Relaxed structures: Fm-3m HfC(100) on P21/c Ba3As14(010)

13 cells of HfC(100) on 2 of Ba3As14(010), with [01-2] along [101]; the film is strained by +4.1% and −4.6% in the plane and +0.5% along its normal. The learned potential PET-MAD placed the film on the substrate, for up to three pairs of terminations. DFT then relaxed up to 6 Å on each side of the interface, with the rest of the substrate held and the rest of the film rigid, and the same atoms of each slab alone.

The interface (112 As, 24 Ba, 65 C and 65 Hf atoms), relaxed in r2SCAN+rVV10:
266
Lattice="-0.0321 10.0673 0 -13.7564 0 0 0 0 53.76" pbc="T T F"
As -12.68 8.619 7.417
As -5.802 8.619 7.417
As -11.01 7.128 8.364
As -4.132 7.128 8.364
As -12.303 5.113 8.796
As -5.424 5.113 8.796
As -7.492 8.39 9.04
As -0.614 8.39 9.04
Ba -11.964 0.874 9.573
Ba -5.085 0.874 9.573
As -7.236 6.113 9.961
As -0.358 6.113 9.961
As -10.852 8.13 10.611
As -3.974 8.13 10.611
As -7.678 1.896 11.312
As -0.8 1.896 11.312
As -13.157 8.009 11.264
As -6.279 8.009 11.264
Ba -10.291 5.042 11.438
Ba -3.413 5.042 11.438
As -9.895 1.777 12.154
As -3.017 1.777 12.154
As -13.357 3.762 12.438
As -6.478 3.762 12.438
As -13.089 1.395 13.29
As -6.211 1.395 13.29
Ba -9.014 8.783 13.472
Ba -2.136 8.783 13.472
As -8.08 4.774 13.89
As -1.202 4.774 13.89
As -9.478 2.815 14.327
As -2.6 2.815 14.327
As -11.208 6.353 14.371
As -4.329 6.353 14.371
As -7.753 1.319 15.141
As -0.874 1.319 15.141
As -12.933 7.849 15.186
As -6.055 7.849 15.186
As -11.535 9.808 15.623
As -4.657 9.808 15.623
Ba -12.437 3.749 16.041
Ba -5.559 3.749 16.041
As -9.665 6.428 16.223
As -2.786 6.428 16.223
As -9.959 8.79 17.098
As -3.081 8.79 17.098
As -13.329 6.801 17.359
As -6.451 6.801 17.359
As -9.576 3.163 18.127
As -2.698 3.163 18.127
Ba -6.878 0 18.177
Ba 0 0 18.177
As -11.091 6.904 18.226
As -4.212 6.904 18.226
As -7.338 3.266 18.994
As -0.459 3.266 18.994
As -10.707 1.278 19.255
As -3.829 1.278 19.255
As -11.002 3.639 20.131
As -4.124 3.639 20.131
Ba -8.23 6.318 20.313
Ba -1.352 6.318 20.313
As -9.131 0.26 20.73
As -2.253 0.26 20.73
As -7.734 2.218 21.167
As -0.856 2.218 21.167
As -12.914 8.748 21.212
As -6.036 8.748 21.212
As -9.459 3.714 21.982
As -2.581 3.714 21.982
As -11.189 7.252 22.026
As -4.311 7.252 22.026
As -12.586 5.293 22.463
As -5.708 5.293 22.463
Ba -11.653 1.285 22.881
Ba -4.775 1.285 22.881
As -7.579 8.673 23.063
As -0.701 8.673 23.063
As -7.284 6.311 23.939
As -0.406 6.311 23.939
As -10.793 8.3 24.2
As -3.914 8.3 24.2
As -7.635 1.871 24.968
As -0.757 1.871 24.968
Ba -10.333 5.034 25.017
Ba -3.455 5.034 25.017
As -13.031 8.197 25.067
As -6.153 8.197 25.067
As -9.874 1.768 25.834
As -2.996 1.768 25.834
As -13.383 3.756 26.096
As -6.504 3.756 26.096
As -13.088 1.394 26.971
As -6.209 1.394 26.971
Ba -9.014 8.783 27.153
Ba -2.136 8.783 27.153
As -8.08 4.774 27.571
As -1.202 4.774 27.571
As -9.478 2.815 28.008
As -2.6 2.815 28.008
As -11.208 6.353 28.053
As -4.329 6.353 28.053
As -7.753 1.319 28.823
As -0.874 1.319 28.823
As -12.933 7.849 28.867
As -6.055 7.849 28.867
As -11.535 9.808 29.304
As -4.657 9.808 29.304
Ba -5.672 3.759 29.726
Ba -12.436 3.838 29.829
As -9.671 6.371 29.89
As -2.779 6.433 29.894
As -9.941 8.743 30.733
As -3.061 8.799 30.765
As -6.424 6.785 31.088
As -13.345 6.922 31.064
Ba -0.052 0.353 31.71
Ba -6.93 9.989 31.724
As -9.568 2.359 31.854
As -11.108 6.914 31.883
As -4.175 6.902 31.904
As -3.249 3.378 31.994
As -0.922 3.618 32.486
As -10.796 0.666 33.085
As -7.572 2.888 33.084
As -4.114 1.424 33.179
Ba -8.522 6.226 33.924
Ba -1.352 7.349 33.883
As -11.945 2.568 34.1
As -4.664 3.66 34.088
As -2.228 0.347 34.238
As -9.2 9.514 34.407
As -0.744 2.267 34.507
As -7.329 1.028 34.743
As -9.792 3.534 35.325
As -2.662 4.91 35.284
C -8.891 6.558 36.996
C -1.507 8.054 36.991
Hf -5.731 0.722 37.132
Hf -8.891 1.48 37.09
C -3.631 1.871 37.147
Hf -12.115 2.249 37.136
Hf -1.484 3.035 37.124
C -13.132 4.231 37.129
C -5.766 5.762 37.115
C -12.105 7.306 37.1
Hf -9.974 8.495 37.105
C -4.691 8.855 37.121
Hf -2.59 10.016 37.08
C -11.047 0.335 37.153
C -0.409 1.096 37.16
C -6.744 2.723 37.181
C -9.996 3.425 37.23
Hf -4.726 3.78 37.161
Hf -7.779 4.638 37.232
C -2.586 4.965 37.212
Hf -11.034 5.399 37.163
Hf -0.389 6.162 37.242
Hf -3.66 6.931 37.16
Hf -6.785 7.71 37.227
Hf -13.145 9.255 37.193
C -7.831 9.614 37.181
Hf -11.003 0.345 39.432
C -5.715 0.727 39.419
Hf -0.452 1.114 39.437
C -8.897 1.502 39.417
Hf -3.613 1.877 39.431
C -12.077 2.277 39.416
Hf -6.793 2.644 39.446
C -1.49 3.046 39.426
Hf -9.964 3.433 39.431
C -4.669 3.822 39.425
Hf -13.144 4.194 39.448
C -7.848 4.609 39.425
Hf -2.577 4.97 39.436
C -11.016 5.383 39.405
C -0.445 6.152 39.414
C -3.624 6.92 39.403
C -6.804 7.696 39.424
Hf -1.518 8.093 39.448
C -9.973 8.473 39.403
Hf -4.674 8.873 39.441
C -13.16 9.241 39.411
Hf -7.877 9.643 39.437
C -2.577 10.011 39.406
Hf -5.727 5.761 39.461
Hf -8.92 6.545 39.456
Hf -12.071 7.322 39.451
C -11.009 0.34 41.748
Hf -5.72 0.728 41.748
C -0.43 1.115 41.748
Hf -8.897 1.502 41.748
C -3.607 1.889 41.748
Hf -12.074 2.276 41.748
C -6.784 2.664 41.748
Hf -1.494 3.051 41.748
C -9.961 3.438 41.748
Hf -4.671 3.825 41.748
C -13.138 4.212 41.748
Hf -7.848 4.6 41.748
C -2.559 4.987 41.748
Hf -11.025 5.374 41.748
C -5.736 5.761 41.748
Hf -0.446 6.148 41.748
C -8.913 6.536 41.748
Hf -3.623 6.923 41.748
C -12.09 7.31 41.748
Hf -6.8 7.697 41.748
C -1.51 8.085 41.748
Hf -9.977 8.472 41.748
C -4.687 8.859 41.748
Hf -13.154 9.246 41.748
C -7.864 9.633 41.748
Hf -2.575 10.021 41.748
Hf -11.005 0.343 44.032
Hf -0.426 1.117 44.032
Hf -3.603 1.892 44.032
Hf -6.78 2.666 44.032
Hf -9.957 3.441 44.032
Hf -13.134 4.215 44.032
Hf -2.555 4.99 44.032
Hf -5.732 5.764 44.032
Hf -8.909 6.538 44.032
Hf -12.086 7.313 44.032
Hf -1.506 8.087 44.032
Hf -4.684 8.862 44.032
Hf -7.861 9.636 44.032
C -5.726 0.725 44.088
C -8.903 1.5 44.088
C -12.08 2.274 44.088
C -1.5 3.048 44.088
C -4.678 3.823 44.088
C -7.854 4.597 44.088
C -11.031 5.372 44.088
C -0.452 6.146 44.088
C -3.629 6.92 44.088
C -6.806 7.695 44.088
C -9.983 8.469 44.088
C -13.16 9.243 44.088
C -2.581 10.018 44.088
Hf -5.722 0.728 46.297
Hf -8.899 1.502 46.297
Hf -12.076 2.276 46.297
Hf -1.496 3.051 46.297
Hf -4.673 3.825 46.297
Hf -7.851 4.6 46.297
Hf -11.028 5.374 46.297
Hf -0.448 6.148 46.297
Hf -3.625 6.923 46.297
Hf -6.802 7.697 46.297
Hf -9.979 8.472 46.297
Hf -13.156 9.246 46.297
Hf -2.577 10.02 46.297
C -11.013 0.339 46.377
C -0.434 1.113 46.377
C -3.611 1.887 46.377
C -6.788 2.662 46.377
C -9.965 3.436 46.377
C -13.142 4.21 46.377
C -2.562 4.985 46.377
C -5.739 5.759 46.377
C -8.916 6.534 46.377
C -12.094 7.308 46.377
C -1.514 8.082 46.377
C -4.691 8.857 46.377
C -7.868 9.631 46.377

The strained slab of Fm-3m HfC(100) alone (65 C and 65 Hf atoms), relaxed in r2SCAN+rVV10:
130
Lattice="-0.0321 10.0673 0 -13.7564 0 0 0 0 22.4" pbc="T T F"
C -11.024 0.342 6.558
Hf -5.724 0.735 6.637
C -0.444 1.117 6.558
Hf -8.901 1.509 6.637
C -3.621 1.891 6.558
Hf -12.078 2.284 6.637
C -6.798 2.665 6.558
Hf -1.498 3.058 6.637
C -9.975 3.44 6.558
Hf -4.676 3.832 6.637
C -13.152 4.214 6.558
Hf -7.853 4.607 6.637
C -2.573 4.989 6.558
Hf -11.03 5.381 6.637
C -5.75 5.763 6.558
Hf -0.45 6.156 6.637
C -8.927 6.537 6.558
Hf -3.627 6.93 6.637
C -12.104 7.312 6.558
Hf -6.804 7.704 6.637
C -1.524 8.086 6.558
Hf -9.981 8.479 6.637
C -4.702 8.861 6.558
Hf -13.158 9.253 6.637
C -7.879 9.635 6.558
Hf -2.579 10.028 6.637
Hf -11.016 0.346 8.901
C -5.728 0.733 8.862
Hf -0.437 1.121 8.901
C -8.904 1.507 8.862
Hf -3.614 1.895 8.901
C -12.081 2.282 8.862
Hf -6.791 2.669 8.901
C -1.502 3.056 8.862
Hf -9.968 3.444 8.901
C -4.679 3.83 8.862
Hf -13.145 4.218 8.9
C -7.856 4.605 8.862
Hf -2.565 4.992 8.901
C -11.033 5.379 8.862
Hf -5.742 5.767 8.901
C -0.454 6.154 8.862
Hf -8.919 6.541 8.901
C -3.631 6.928 8.862
Hf -12.096 7.316 8.901
C -6.808 7.702 8.862
Hf -1.517 8.09 8.901
C -9.985 8.477 8.863
Hf -4.694 8.865 8.901
C -13.162 9.251 8.862
Hf -7.871 9.639 8.901
C -2.582 10.026 8.862
C -11.016 0.346 11.201
Hf -5.727 0.733 11.201
C -0.437 1.12 11.201
Hf -8.904 1.508 11.201
C -3.614 1.895 11.201
Hf -12.081 2.282 11.201
C -6.791 2.669 11.201
Hf -1.501 3.056 11.201
C -9.968 3.443 11.201
Hf -4.678 3.831 11.201
C -13.145 4.218 11.201
Hf -7.855 4.605 11.201
C -2.566 4.992 11.201
Hf -11.032 5.38 11.201
C -5.743 5.767 11.201
Hf -0.453 6.154 11.201
C -8.92 6.541 11.201
Hf -3.63 6.928 11.201
C -12.097 7.316 11.201
Hf -6.807 7.703 11.201
C -1.517 8.09 11.201
Hf -9.984 8.477 11.201
C -4.694 8.864 11.201
Hf -13.161 9.252 11.201
C -7.871 9.639 11.201
Hf -2.582 10.026 11.201
Hf -11.013 0.349 13.485
C -5.733 0.731 13.541
Hf -0.433 1.123 13.485
C -8.91 1.505 13.541
Hf -3.61 1.897 13.485
C -12.087 2.279 13.541
Hf -6.787 2.672 13.485
C -1.508 3.054 13.541
Hf -9.964 3.446 13.485
C -4.685 3.828 13.541
Hf -13.141 4.221 13.485
C -7.862 4.603 13.541
Hf -2.562 4.995 13.485
C -11.039 5.377 13.541
Hf -5.739 5.769 13.485
C -0.459 6.151 13.541
Hf -8.916 6.544 13.485
C -3.636 6.926 13.541
Hf -12.093 7.318 13.485
C -6.813 7.7 13.541
Hf -1.514 8.093 13.485
C -9.99 8.475 13.541
Hf -4.691 8.867 13.485
C -13.167 9.249 13.541
Hf -7.868 9.642 13.485
C -2.588 10.023 13.541
Hf -5.729 0.733 15.75
Hf -8.906 1.508 15.75
Hf -12.083 2.282 15.75
Hf -1.504 3.056 15.75
Hf -4.681 3.831 15.75
Hf -7.858 4.605 15.75
Hf -11.035 5.38 15.75
Hf -0.455 6.154 15.75
Hf -3.632 6.928 15.75
Hf -6.809 7.703 15.75
Hf -9.986 8.477 15.75
Hf -13.163 9.252 15.75
Hf -2.584 10.026 15.75
C -11.02 0.344 15.829
C -0.441 1.118 15.829
C -3.618 1.893 15.829
C -6.795 2.667 15.829
C -9.972 3.442 15.829
C -13.149 4.216 15.829
C -2.57 4.99 15.829
C -5.747 5.765 15.829
C -8.924 6.539 15.829
C -12.101 7.314 15.829
C -1.521 8.088 15.829
C -4.698 8.862 15.829
C -7.875 9.637 15.829
